Relaxed crystal structures

Sr2NiTeO6 (C2/m), relaxed in r2SCAN+U:
{"group": "C2/m", "cell": {"a": 9.705, "b": 5.584, "c": 5.649, "beta": 125.75}, "sites": [["Sr", "4i", 0.2503, 0, 0.7531], ["Ni", "2a", 0, 0, 0], ["Te", "2d", 0, 0.5, 0.5], ["O", "4i", 0.2595, 0, 0.3165], ["O", "8j", 0.0303, 0.2581, 0.7691]]}

Sr2NiPoO6 (Fm-3m), relaxed in r2SCAN+U:
{"group": "Fm-3m", "cell": {"a": 8.086}, "sites": [["Sr", "8c", 0.25, 0.25, 0.25], ["Ni", "4a", 0, 0, 0], ["Po", "4b", 0.5, 0.5, 0.5], ["O", "24e", 0.2498, 0, 0]]}

Sr2NiPoO6 (Fm-3m), relaxed in HSE06:
{"group": "Fm-3m", "cell": {"a": 8.081}, "sites": [["Sr", "8c", 0.25, 0.25, 0.25], ["Ni", "4a", 0, 0, 0], ["Po", "4b", 0.5, 0.5, 0.5], ["O", "24e", 0.2524, 0, 0]]}

Sr2NiPoO6 (I4/m), relaxed in r2SCAN+U:
{"group": "I4/m", "cell": {"a": 5.652, "c": 8.248}, "sites": [["Sr", "4d", 0, 0.5, 0.25], ["Ni", "2a", 0, 0, 0], ["Po", "2b", 0, 0, 0.5], ["O", "4e", 0, 0, 0.2521], ["O", "8h", 0.3041, 0.1968, 0]]}

Sr2HgNi2O5 (P-3m1), relaxed in r2SCAN+U:
{"group": "P-3m1", "cell": {"a": 3.5, "c": 15.039}, "sites": [["Hg", "1a", 0, 0, 0], ["O", "2c", 0, 0, 0.133], ["Ni", "2d", "1/3", "2/3", 0.1888], ["O", "2d", "1/3", "2/3", 0.3072], ["Sr", "2d", "2/3", "1/3", 0.398], ["O", "1b", 0, 0, 0.5]]}
